Relaxed crystal structures

PbMnO(BO3) (Pnma), relaxed in PBEsol:
{"group": "Pnma", "cell": {"a": 6.534, "b": 5.911, "c": 8.749}, "sites": [["Pb", "4c", 0.0189, 0.25, 0.3504], ["Mn", "4a", 0, 0, 0], ["B", "4c", 0.2988, 0.25, 0.7594], ["O", "4c", 0.8849, 0.25, 0.0979], ["O", "4c", 0.23, 0.25, 0.9065], ["O", "8d", 0.3361, 0.0455, 0.6844]]}

PbBeMnO4 (Pnma), relaxed in r2SCAN+U:
{"group": "Pnma", "cell": {"a": 6.684, "b": 5.767, "c": 8.561}, "sites": [["Pb", "4c", -0.0264, 0.25, 0.3497], ["Mn", "4a", 0, 0, 0], ["Be", "4c", 0.2765, 0.25, 0.7553], ["O", "4c", 0.8638, 0.25, 0.0926], ["O", "4c", 0.1612, 0.25, 0.9151], ["O", "8d", 0.336, 0.0171, 0.6824]]}

SrPb3Mn4O4(BO3)4 (Pm), relaxed in r2SCAN+U:
{"group": "Pm", "cell": {"a": 6.452, "b": 5.972, "c": 8.84, "beta": 89.53}, "sites": [["Sr", "1a", 0, 0, 0.352], ["Pb", "1a", 0.5032, 0, 0.1489], ["Pb", "1b", 0.9797, 0.5, 0.6509], ["Pb", "1b", 0.4808, 0.5, 0.8487], ["Mn", "2c", 0.001, 0.249, -0.0021], ["Mn", "2c", 0.5025, 0.2516, 0.4966], ["B", "1a", 0.3025, 0, 0.7578], ["B", "1a", 0.8091, 0, 0.7333], ["B", "1b", 0.7159, 0.5, 0.2424], ["B", "1b", 0.2154, 0.5, 0.2504], ["O", "1a", 0.8827, 0, 0.0913], ["O", "1a", 0.385, 0, 0.4029], ["O", "1b", 0.114, 0.5, 0.8967], ["O", "1b", 0.615, 0.5, 0.5976], ["O", "1a", 0.232, 0, 0.9031], ["O", "1a", 0.7614, 0, 0.5826], ["O", "1b", 0.7797, 0.5, 0.0953], ["O", "1b", 0.2849, 0.5, 0.3967], ["O", "2c", 0.3404, 0.2014, 0.6838], ["O", "2c", 0.8359, 0.2018, 0.8088], ["O", "2c", 0.6836, 0.2967, 0.317], ["O", "2c", 0.1787, 0.2971, 0.1786]]}

BiMnO(BO3) (Pnma), relaxed in r2SCAN+U:
{"group": "Pnma", "cell": {"a": 6.935, "b": 6.089, "c": 8.815}, "sites": [["Bi", "4c", 1.0764, 0.25, 0.3395], ["Mn", "4a", 0, 0, 0], ["B", "4c", 0.3029, 0.25, 0.7939], ["O", "4c", 0.8922, 0.25, 0.1384], ["O", "4c", 0.2243, 0.25, 0.935], ["O", "8d", 0.3488, 0.0565, 0.7169]]}

Pb4Mn3AlO4(BO3)4 (P-1), relaxed in r2SCAN+U:
{"group": "P-1", "cell": {"a": 6.948, "b": 5.941, "c": 8.374, "alpha": 88.83, "beta": 89.49, "gamma": 90.94}, "sites": [["Al", "1a", 0, 0, 0], ["Mn", "1c", 0, 0.5, 0], ["Mn", "1f", 0.5, 0, 0.5], ["Mn", "1h", 0.5, 0.5, 0.5], ["Pb", "2i", 0.0558, 0.2414, 0.3532], ["Pb", "2i", 0.5634, 0.258, 0.1401], ["B", "2i", 0.2819, 0.2338, 0.7669], ["B", "2i", 0.7896, 0.2506, 0.7403], ["O", "2i", 0.8982, 0.243, 0.1074], ["O", "2i", 0.3995, 0.2521, 0.3914], ["O", "2i", 0.1851, 0.2179, 0.9091], ["O", "2i", 0.7038, 0.2547, 0.5953], ["O", "2i", 0.3335, 0.0383, 0.6902], ["O", "2i", 0.3327, 0.4408, 0.6992], ["O", "2i", 0.8383, 0.0498, 0.8156], ["O", "2i", 0.8339, 0.4538, 0.8139]]}

Pb8BeMn8O11(BO3)7 (P1), relaxed in r2SCAN+U:
{"group": "P1", "cell": {"a": 13.43, "b": 5.958, "c": 8.642, "alpha": 89.29, "beta": 89.81, "gamma": 90.52}, "sites": [["Mn", "1a", 0, 0, 0], ["Mn", "1a", 0.0001, 0.4927, -0.0003], ["Mn", "1a", 0.2498, 0.9872, 0.4981], ["Mn", "1a", 0.2492, 0.4901, 0.5022], ["Mn", "1a", 0.5034, -0.0052, -0.0009], ["Mn", "1a", 0.5033, 0.4961, -0.0009], ["Mn", "1a", 0.7552, 0.0013, 0.5001], ["Mn", "1a", 0.7553, 0.5036, 0.4968], ["Pb", "1a", 0.0188, 0.2434, 0.3528], ["Pb", "1a", 0.002, 0.743, 0.6447], ["Pb", "1a", 0.271, 0.2458, 0.1486], ["Pb", "1a", 0.2332, 0.7389, 0.8439], ["Pb", "1a", 0.5217, 0.2438, 0.3509], ["Pb", "1a", 0.4845, 0.7471, 0.6476], ["Pb", "1a", 0.7659, 0.2544, 0.1455], ["Pb", "1a", 0.738, 0.7453, 0.8462], ["Be", "1a", 0.1376, 0.2269, 0.7581], ["B", "1a", 0.8596, 0.7654, 0.2356], ["B", "1a", 0.8987, 0.2482, 0.7434], ["B", "1a", 0.1016, 0.7421, 0.2561], ["B", "1a", 0.6511, 0.2475, 0.7609], ["B", "1a", 0.3553, 0.7431, 0.2375], ["B", "1a", 0.3982, 0.2442, 0.7378], ["B", "1a", 0.6082, 0.7466, 0.2613], ["O", "1a", 0.943, 0.2414, 0.1042], ["O", "1a", 0.0552, 0.7507, 0.9006], ["O", "1a", 0.195, 0.2409, 0.3958], ["O", "1a", 0.3091, 0.7389, 0.5979], ["O", "1a", 0.0922, 0.209, 0.923], ["O", "1a", 0.9025, 0.7766, 0.0901], ["O", "1a", 0.3554, 0.2442, 0.5958], ["O", "1a", 0.1402, 0.7404, 0.4002], ["O", "1a", 0.1618, 0.0062, 0.6755], ["O", "1a", 0.3325, 0.9453, 0.3088], ["O", "1a", 0.1602, 0.4606, 0.6847], ["O", "1a", 0.3327, 0.5401, 0.3117], ["O", "1a", 0.9181, 0.0439, 0.8184], ["O", "1a", 0.08, 0.9472, 0.1844], ["O", "1a", 0.9179, 0.4496, 0.8171], ["O", "1a", 0.0813, 0.5408, 0.1832], ["O", "1a", 0.4491, 0.2433, 0.103], ["O", "1a", 0.5582, 0.7475, 0.8961], ["O", "1a", 0.7003, 0.2524, 0.3965], ["O", "1a", 0.8097, 0.7503, 0.5992], ["O", "1a", 0.6117, 0.2468, 0.9059], ["O", "1a", 0.3977, 0.7435, 0.0949], ["O", "1a", 0.8624, 0.2494, 0.5969], ["O", "1a", 0.6478, 0.7465, 0.4055], ["O", "1a", 0.6725, 0.0459, 0.6884], ["O", "1a", 0.6722, 0.4503, 0.6861], ["O", "1a", 0.8371, 0.9615, 0.3108], ["O", "1a", 0.8373, 0.5585, 0.3014], ["O", "1a", 0.4207, 0.0417, 0.8109], ["O", "1a", 0.4217, 0.4459, 0.8098], ["O", "1a", 0.5876, 0.9497, 0.1873], ["O", "1a", 0.5865, 0.5445, 0.1884]]}

Pb8BeMn8O11(BO3)7 (P1), relaxed in r2SCAN+U:
{"group": "P1", "cell": {"a": 6.759, "b": 11.933, "c": 8.605, "alpha": 89.29, "beta": 89.98, "gamma": 90.46}, "sites": [["Mn", "1a", 0, 0, 0], ["Mn", "1a", -0.0067, 0.2465, 0.0015], ["Mn", "1a", 0.0007, 0.4972, -0.0056], ["Mn", "1a", 0.0075, 0.7474, -0.0079], ["Mn", "1a", 0.5, 0.9956, 0.4972], ["Mn", "1a", 0.4949, 0.2485, 0.5047], ["Mn", "1a", 0.5031, 0.4985, 0.4952], ["Mn", "1a", 0.5085, 0.7483, 0.4888], ["Pb", "1a", 0.0365, 0.1226, 0.3545], ["Pb", "1a", 0.0458, 0.6211, 0.3459], ["Pb", "1a", 0.9655, 0.3705, 0.6451], ["Pb", "1a", 0.9774, 0.8769, 0.6428], ["Pb", "1a", 0.531, 0.129, 0.1493], ["Pb", "1a", 0.5436, 0.6214, 0.1379], ["Pb", "1a", 0.4577, 0.3702, 0.8462], ["Pb", "1a", 0.4644, 0.8706, 0.8403], ["Be", "1a", 0.2797, 0.1138, 0.7607], ["B", "1a", 0.295, 0.6234, 0.7543], ["B", "1a", 0.7149, 0.8817, 0.2292], ["B", "1a", 0.7066, 0.3724, 0.2378], ["B", "1a", 0.7914, 0.1219, 0.7411], ["B", "1a", 0.8001, 0.6248, 0.7311], ["B", "1a", 0.2076, 0.871, 0.254], ["B", "1a", 0.2049, 0.3731, 0.2595], ["O", "1a", 0.884, 0.1199, 0.1056], ["O", "1a", 0.8953, 0.6225, 0.0966], ["O", "1a", 0.1112, 0.8778, 0.8954], ["O", "1a", 0.105, 0.3708, 0.8952], ["O", "1a", 0.3872, 0.1229, 0.3984], ["O", "1a", 0.3989, 0.6238, 0.3868], ["O", "1a", 0.6112, 0.3746, 0.6008], ["O", "1a", 0.62, 0.8701, 0.5924], ["O", "1a", 0.1808, 0.1055, 0.9231], ["O", "1a", 0.2202, 0.6234, 0.9009], ["O", "1a", 0.8093, 0.8881, 0.0871], ["O", "1a", 0.7843, 0.3712, 0.0925], ["O", "1a", 0.7153, 0.12, 0.5959], ["O", "1a", 0.7169, 0.6266, 0.5872], ["O", "1a", 0.2892, 0.869, 0.3973], ["O", "1a", 0.2845, 0.3745, 0.4037], ["O", "1a", 0.3325, 0.0044, 0.6778], ["O", "1a", 0.3324, 0.2294, 0.6892], ["O", "1a", 0.3354, 0.5226, 0.6815], ["O", "1a", 0.334, 0.7247, 0.6778], ["O", "1a", 0.6626, 0.9788, 0.3047], ["O", "1a", 0.6694, 0.7777, 0.2925], ["O", "1a", 0.6677, 0.4742, 0.3085], ["O", "1a", 0.662, 0.272, 0.3146], ["O", "1a", 0.8346, 0.0204, 0.8172], ["O", "1a", 0.831, 0.2229, 0.8134], ["O", "1a", 0.8433, 0.5233, 0.8037], ["O", "1a", 0.8463, 0.7251, 0.8049], ["O", "1a", 0.1605, 0.974, 0.1847], ["O", "1a", 0.167, 0.7711, 0.1789], ["O", "1a", 0.1645, 0.4737, 0.1826], ["O", "1a", 0.1591, 0.2716, 0.189]]}

Pb8BeMn8O11(BO3)7 (P1), relaxed in r2SCAN+U:
{"group": "P1", "cell": {"a": 9.056, "b": 11.923, "c": 8.609, "alpha": 89.28, "beta": 90.44, "gamma": 131.71}, "sites": [["Mn", "1a", 0, 0, 0], ["Mn", "1a", -0.0057, 0.2443, 0.0015], ["Mn", "1a", -0.0027, 0.4964, -0.0037], ["Mn", "1a", 0.003, 0.749, -0.006], ["Mn", "1a", 0.4989, 0.2455, 0.4973], ["Mn", "1a", 0.4991, 0.4992, 0.4994], ["Mn", "1a", 0.5007, 0.7486, 0.4967], ["Mn", "1a", 0.5005, 0.9975, 0.4964], ["Pb", "1a", 0.0407, 0.1427, 0.3536], ["Pb", "1a", 0.038, 0.6406, 0.3482], ["Pb", "1a", 0.9688, 0.3558, 0.6456], ["Pb", "1a", 0.9707, 0.862, 0.6445], ["Pb", "1a", 0.5341, 0.8931, 0.1436], ["Pb", "1a", 0.5373, 0.3937, 0.1457], ["Pb", "1a", 0.4564, 0.5959, 0.8449], ["Pb", "1a", 0.4622, 0.1056, 0.8433], ["Be", "1a", 0.2772, 0.2542, 0.7586], ["B", "1a", 0.2923, 0.7678, 0.7581], ["B", "1a", 0.7151, 0.7383, 0.2331], ["B", "1a", 0.7047, 0.2265, 0.235], ["B", "1a", 0.7925, 0.0185, 0.7409], ["B", "1a", 0.7946, 0.5219, 0.7334], ["B", "1a", 0.2049, 0.9735, 0.2552], ["B", "1a", 0.2053, 0.4761, 0.2598], ["O", "1a", 0.8857, 0.063, 0.1056], ["O", "1a", 0.8901, 0.5678, 0.0987], ["O", "1a", 0.108, 0.9312, 0.8957], ["O", "1a", 0.1051, 0.4248, 0.8965], ["O", "1a", 0.3925, 0.3207, 0.394], ["O", "1a", 0.3903, 0.8177, 0.3931], ["O", "1a", 0.6152, 0.178, 0.5969], ["O", "1a", 0.6125, 0.6807, 0.5984], ["O", "1a", 0.1813, 0.1963, 0.9225], ["O", "1a", 0.214, 0.7293, 0.9032], ["O", "1a", 0.8086, 0.791, 0.0903], ["O", "1a", 0.7837, 0.2656, 0.0903], ["O", "1a", 0.7155, 0.978, 0.5956], ["O", "1a", 0.7128, 0.4835, 0.5895], ["O", "1a", 0.2834, 0.0119, 0.3991], ["O", "1a", 0.2886, 0.5176, 0.4029], ["O", "1a", 0.3292, 0.1712, 0.6752], ["O", "1a", 0.329, 0.3957, 0.6866], ["O", "1a", 0.3344, 0.6878, 0.6859], ["O", "1a", 0.3328, 0.8896, 0.6822], ["O", "1a", 0.6671, 0.8125, 0.3076], ["O", "1a", 0.6658, 0.6107, 0.2987], ["O", "1a", 0.6609, 0.3054, 0.3069], ["O", "1a", 0.6642, 0.1044, 0.3096], ["O", "1a", 0.8348, 0.9384, 0.8174], ["O", "1a", 0.8339, 0.1401, 0.8124], ["O", "1a", 0.8369, 0.4412, 0.8057], ["O", "1a", 0.8401, 0.6451, 0.8079], ["O", "1a", 0.1611, 0.0546, 0.1837], ["O", "1a", 0.1649, 0.8533, 0.1805], ["O", "1a", 0.1614, 0.5551, 0.1859], ["O", "1a", 0.1587, 0.3516, 0.1885]]}
